Relaxed structures: P-3m1 Mg3Sb2(10-11) on Fm-3m KCl(100)

4 cells of Mg3Sb2(10-11) on 8 of KCl(100), with [11-2-3] along [011]; the film is strained by +4.4% and −0.4% in the plane and −1.7% along its normal. The learned potential PET-MAD placed the film on the substrate, for up to three pairs of terminations. DFT then relaxed up to 6 Å on each side of the interface, with the rest of the substrate held and the rest of the film rigid, and the same atoms of each slab alone.

The interface (48 Cl, 48 K, 84 Mg and 56 Sb atoms), relaxed in r2SCAN+rVV10:
236
Lattice="-8.8252 0 0 -4.4126 -17.6503 0 0 0 53.76" pbc="T T F"
Cl -8.828 -17.648 6.673
Cl -4.415 -17.648 6.673
K -11.033 -15.442 6.698
K -6.62 -15.442 6.698
Cl -8.828 -13.236 6.673
Cl -4.415 -13.236 6.673
K -11.033 -11.03 6.698
K -6.62 -11.03 6.698
Cl -8.828 -8.823 6.673
Cl -4.415 -8.823 6.673
K -6.62 -6.617 6.698
K -2.207 -6.617 6.698
Cl -8.828 -4.411 6.673
Cl -4.415 -4.411 6.673
K -6.62 -2.204 6.698
K -2.207 -2.204 6.698
K -13.23 -17.645 9.79
K -8.818 -17.645 9.79
Cl -11.029 -15.441 9.791
Cl -6.616 -15.441 9.791
K -8.818 -13.233 9.79
K -4.405 -13.233 9.79
Cl -11.029 -11.028 9.791
Cl -6.616 -11.028 9.791
K -8.818 -8.82 9.79
K -4.405 -8.82 9.79
Cl -6.616 -6.616 9.791
Cl -2.204 -6.616 9.791
K -8.818 -4.407 9.79
K -4.405 -4.407 9.79
Cl -6.616 -2.203 9.791
Cl -2.204 -2.203 9.791
K -11.031 -15.444 12.915
K -6.619 -15.444 12.915
Cl -8.825 -13.238 12.915
Cl -4.413 -13.238 12.915
K -11.031 -11.031 12.915
K -6.619 -11.031 12.915
Cl -8.825 -8.825 12.915
Cl -4.413 -8.825 12.915
K -6.619 -6.619 12.915
K -2.206 -6.619 12.915
Cl -8.825 -4.413 12.915
Cl -4.413 -4.413 12.915
K -6.619 -2.206 12.915
K -2.206 -2.206 12.915
Cl -4.413 0 12.915
Cl 0 0 12.915
Cl -11.031 -15.444 16.035
Cl -6.619 -15.444 16.035
K -8.825 -13.238 16.035
K -4.413 -13.238 16.035
Cl -11.031 -11.031 16.035
Cl -6.619 -11.031 16.035
K -8.825 -8.825 16.035
K -4.413 -8.825 16.035
Cl -6.619 -6.619 16.035
Cl -2.206 -6.619 16.035
K -8.825 -4.413 16.035
K -4.413 -4.413 16.035
Cl -6.619 -2.206 16.035
Cl -2.206 -2.206 16.035
K -4.413 0 16.035
K 0 0 16.035
K -6.614 -15.466 19.13
K -6.639 -11.05 19.121
Cl -4.395 -8.837 19.07
K -2.149 -6.632 19.058
Cl -4.412 -4.425 19.079
K -2.156 -2.21 19.133
Cl -4.436 -0.027 19.114
K -11.055 -15.454 19.179
Cl -8.861 -13.265 19.161
Cl -4.413 -13.249 19.225
K -11.027 -11.055 19.17
Cl -8.822 -8.85 19.233
K -6.615 -6.656 19.195
Cl -8.768 -4.426 19.221
K -6.622 -2.223 19.154
Cl -8.792 -0.011 19.249
Cl -2.05 -6.655 22.023
Cl -6.694 -10.925 22.129
K -4.291 -8.934 22.061
K -4.091 -4.433 22.074
Cl -6.753 -15.478 22.151
Cl -2.115 -2.196 22.19
K -4.332 -0.06 22.169
K -8.788 -13.204 22.284
Cl -11.109 -15.493 22.407
Cl -11.255 -11.254 22.411
Cl -6.488 -2.383 22.361
K -4.726 -13.331 22.462
Cl -6.235 -6.63 22.517
K -8.826 -4.442 22.475
K -0.13 -0.008 22.585
K -8.812 -8.777 22.695
Mg -5.204 -6.892 24.782
Mg -6.1 -2.6 24.791
Mg -10.949 -15.658 24.862
Mg -2.896 -11.138 24.893
Sb -2.835 -8.411 25.399
Sb -4.06 -4.445 25.542
Sb -4.898 -0.17 25.531
Sb -9.841 -13.106 25.636
Sb -4.779 -16.232 26.029
Sb -5.617 -11.948 25.991
Sb -8.633 -3.267 26.048
Mg -2.596 -1.976 26.082
Sb -7.501 -7.745 26.224
Mg -10.078 -6.032 26.169
Mg -7.074 -14.426 26.294
Mg -8.165 -10.683 26.339
Mg -3.701 -13.784 26.912
Mg -5.157 -9.282 26.878
Mg -7.513 -0.693 26.896
Mg -6.59 -5.062 26.982
Mg -2.251 -8.667 28.173
Mg -8.881 -17.512 28.253
Mg -3.495 -4.313 28.302
Mg -9.773 -13.075 28.436
Sb -7.789 -14.977 28.998
Sb -9.001 -10.434 29.016
Sb -10.185 -6.07 29.01
Sb -2.415 -1.711 28.956
Mg -5.05 -16.417 29.155
Mg -8.645 -3.299 29.246
Mg -6.05 -12.024 29.252
Mg -7.428 -7.72 29.284
Sb -3.578 -13.734 29.722
Sb -4.741 -9.339 29.692
Sb -5.941 -4.942 29.739
Sb -6.975 -0.511 29.697
Mg -10.414 -15.572 30.354
Mg -11.517 -11.16 30.354
Mg -3.795 -6.747 30.354
Mg -4.899 -2.335 30.354
Mg -7.472 -14.768 31.738
Mg -8.575 -10.356 31.738
Mg -9.678 -5.943 31.738
Mg -1.956 -1.53 31.738
Sb -5.406 -16.583 32.36
Sb -6.509 -12.17 32.36
Sb -7.612 -7.758 32.36
Sb -8.716 -3.345 32.36
Mg -3.846 -13.813 32.749
Mg -4.95 -9.401 32.749
Mg -6.053 -4.988 32.749
Mg -7.156 -0.575 32.749
Sb -10.014 -15.456 33.135
Sb -11.117 -11.043 33.135
Sb -3.395 -6.63 33.135
Sb -4.498 -2.218 33.135
Mg -7.951 -17.269 33.759
Mg -9.054 -12.856 33.759
Mg -10.158 -8.444 33.759
Mg -2.435 -4.031 33.759
Mg -5.009 -16.465 35.142
Mg -6.112 -12.052 35.142
Mg -7.215 -7.64 35.142
Mg -8.319 -3.227 35.142
Sb -4.046 -13.867 35.764
Sb -5.149 -9.454 35.764
Sb -6.253 -5.042 35.764
Sb -7.356 -0.629 35.764
Mg -10.209 -15.51 36.153
Mg -11.312 -11.097 36.153
Mg -3.59 -6.685 36.153
Mg -4.693 -2.272 36.153
Sb -7.551 -17.152 36.539
Sb -8.654 -12.74 36.539
Sb -9.757 -8.327 36.539
Sb -2.035 -3.914 36.539
Mg -6.591 -14.553 37.163
Mg -7.694 -10.14 37.163
Mg -8.798 -5.728 37.163
Mg -1.076 -1.315 37.163
Mg -3.649 -13.749 38.546
Mg -4.752 -9.336 38.546
Mg -5.855 -4.924 38.546
Mg -6.959 -0.511 38.546
Sb -10.408 -15.563 39.168
Sb -11.512 -11.151 39.168
Sb -3.79 -6.738 39.168
Sb -4.893 -2.326 39.168
Mg -7.746 -17.206 39.557
Mg -8.849 -12.794 39.557
Mg -9.952 -8.381 39.557
Mg -2.23 -3.969 39.557
Sb -6.191 -14.436 39.943
Sb -7.294 -10.024 39.943
Sb -8.397 -5.611 39.943
Sb -0.675 -1.198 39.943
Mg -4.128 -16.25 40.567
Mg -5.231 -11.837 40.567
Mg -6.335 -7.424 40.567
Mg -7.438 -3.012 40.567
Mg -10.011 -15.445 41.95
Mg -11.114 -11.033 41.95
Mg -3.392 -6.62 41.95
Mg -4.496 -2.208 41.95
Sb -7.945 -17.26 42.572
Sb -9.049 -12.847 42.572
Sb -10.152 -8.435 42.572
Sb -2.43 -4.022 42.572
Mg -6.433 -14.522 43.05
Mg -7.536 -10.11 43.05
Mg -8.639 -5.697 43.05
Mg -0.917 -1.284 43.05
Sb -12.534 -16.081 43.31
Sb -4.812 -11.668 43.31
Sb -5.915 -7.256 43.31
Sb -7.019 -2.843 43.31
Mg -11.555 -13.496 44.023
Mg -3.833 -9.084 44.023
Mg -4.936 -4.671 44.023
Mg -6.039 -0.259 44.023
Mg -7.487 -17.112 45.331
Mg -8.59 -12.7 45.331
Mg -9.693 -8.287 45.331
Mg -1.971 -3.874 45.331
Mg -12.832 -16.316 46.126
Sb -6.559 -14.547 46.144
Mg -5.11 -11.903 46.126
Sb -7.662 -10.134 46.144
Mg -6.213 -7.491 46.126
Sb -8.765 -5.722 46.144
Mg -7.316 -3.078 46.126
Sb -1.043 -1.309 46.144
Sb -11.255 -13.357 46.836
Sb -3.533 -8.944 46.836
Sb -4.636 -4.532 46.836
Sb -5.739 -0.119 46.836
Mg -9.197 -15.191 47.144
Mg -10.3 -10.778 47.144
Mg -2.578 -6.365 47.144
Mg -3.681 -1.953 47.144

The strained slab of P-3m1 Mg3Sb2(10-11) alone (84 Mg and 56 Sb atoms), relaxed in r2SCAN+rVV10:
140
Lattice="-8.8252 0 0 -4.4126 -17.6503 0 0 0 35.84" pbc="T T F"
Mg -11.215 -15.808 6.915
Mg -3.506 -11.406 6.91
Mg -4.589 -6.985 6.918
Mg -5.681 -2.567 6.922
Sb -9.157 -17.634 7.236
Sb -10.271 -13.229 7.235
Sb -2.553 -8.832 7.23
Sb -3.635 -4.406 7.236
Sb -5.012 -16.462 7.911
Sb -6.128 -12.054 7.911
Sb -7.22 -7.632 7.911
Sb -8.309 -3.215 7.913
Mg -7.564 -14.73 7.955
Mg -8.674 -10.312 7.953
Mg -9.74 -5.869 7.963
Mg -2.032 -1.482 7.959
Mg -4.108 -13.896 8.743
Mg -5.21 -9.489 8.738
Mg -6.301 -5.071 8.742
Mg -7.407 -0.65 8.743
Mg -8.858 -17.511 10.045
Mg -9.965 -13.098 10.042
Mg -2.246 -8.686 10.037
Mg -3.342 -4.274 10.045
Sb -7.892 -14.923 10.764
Sb -8.996 -10.51 10.763
Sb -10.097 -6.102 10.763
Sb -2.373 -1.686 10.764
Mg -5.15 -16.488 11.019
Mg -6.256 -12.076 11.018
Mg -7.356 -7.667 11.017
Mg -8.451 -3.247 11.021
Sb -3.641 -13.743 11.506
Sb -4.745 -9.331 11.504
Sb -5.846 -4.917 11.506
Sb -6.949 -0.505 11.507
Mg -10.4 -15.564 12.116
Mg -11.503 -11.151 12.116
Mg -3.781 -6.739 12.116
Mg -4.884 -2.326 12.116
Mg -7.457 -14.759 13.499
Mg -8.56 -10.347 13.499
Mg -9.664 -5.934 13.499
Mg -1.942 -1.522 13.499
Sb -5.391 -16.574 14.121
Sb -6.495 -12.161 14.121
Sb -7.598 -7.749 14.121
Sb -8.701 -3.336 14.121
Mg -3.832 -13.804 14.51
Mg -4.935 -9.392 14.51
Mg -6.038 -4.979 14.51
Mg -7.141 -0.567 14.51
Sb -9.999 -15.447 14.896
Sb -11.102 -11.034 14.896
Sb -3.38 -6.622 14.896
Sb -4.484 -2.209 14.896
Mg -7.936 -17.26 15.52
Mg -9.04 -12.848 15.52
Mg -10.143 -8.435 15.52
Mg -2.421 -4.023 15.52
Mg -4.994 -16.456 16.903
Mg -6.098 -12.043 16.903
Mg -7.201 -7.631 16.903
Mg -8.304 -3.218 16.903
Sb -4.032 -13.858 17.525
Sb -5.135 -9.445 17.525
Sb -6.238 -5.033 17.525
Sb -7.341 -0.62 17.525
Mg -10.194 -15.501 17.914
Mg -11.297 -11.088 17.914
Mg -3.575 -6.676 17.914
Mg -4.678 -2.263 17.914
Sb -7.536 -17.144 18.3
Sb -8.639 -12.731 18.3
Sb -9.742 -8.318 18.3
Sb -2.021 -3.906 18.3
Mg -6.577 -14.544 18.924
Mg -7.68 -10.132 18.924
Mg -8.783 -5.719 18.924
Mg -1.061 -1.307 18.924
Mg -3.635 -13.74 20.307
Mg -4.738 -9.328 20.307
Mg -5.841 -4.915 20.307
Mg -6.944 -0.502 20.307
Sb -10.394 -15.555 20.929
Sb -11.497 -11.142 20.929
Sb -3.775 -6.729 20.929
Sb -4.878 -2.317 20.929
Mg -7.731 -17.198 21.318
Mg -8.834 -12.785 21.318
Mg -9.937 -8.372 21.318
Mg -2.215 -3.96 21.318
Sb -6.176 -14.428 21.704
Sb -7.28 -10.015 21.704
Sb -8.383 -5.602 21.704
Sb -0.661 -1.19 21.704
Mg -4.114 -16.241 22.328
Mg -5.217 -11.828 22.328
Mg -6.32 -7.416 22.328
Mg -7.423 -3.003 22.328
Mg -9.997 -15.437 23.711
Mg -11.1 -11.024 23.711
Mg -3.378 -6.612 23.711
Mg -4.481 -2.199 23.711
Sb -7.931 -17.251 24.333
Sb -9.034 -12.839 24.333
Sb -10.137 -8.426 24.333
Sb -2.415 -4.013 24.333
Mg -6.418 -14.514 24.811
Mg -7.522 -10.101 24.811
Mg -8.625 -5.688 24.811
Mg -0.903 -1.276 24.811
Sb -12.52 -16.072 25.072
Sb -4.798 -11.66 25.072
Sb -5.901 -7.247 25.072
Sb -7.004 -2.834 25.072
Mg -11.54 -13.488 25.784
Mg -3.818 -9.075 25.784
Mg -4.921 -4.662 25.784
Mg -6.025 -0.25 25.784
Mg -7.472 -17.104 27.093
Mg -8.575 -12.691 27.093
Mg -9.678 -8.278 27.093
Mg -1.956 -3.866 27.093
Mg -12.817 -16.307 27.887
Sb -6.545 -14.538 27.905
Mg -5.095 -11.895 27.887
Sb -7.648 -10.126 27.905
Mg -6.198 -7.482 27.887
Sb -8.751 -5.713 27.905
Mg -7.302 -3.07 27.887
Sb -1.029 -1.301 27.905
Sb -11.24 -13.348 28.597
Sb -3.518 -8.935 28.597
Sb -4.621 -4.523 28.597
Sb -5.724 -0.11 28.597
Mg -9.182 -15.182 28.905
Mg -10.285 -10.769 28.905
Mg -2.563 -6.357 28.905
Mg -3.666 -1.944 28.905
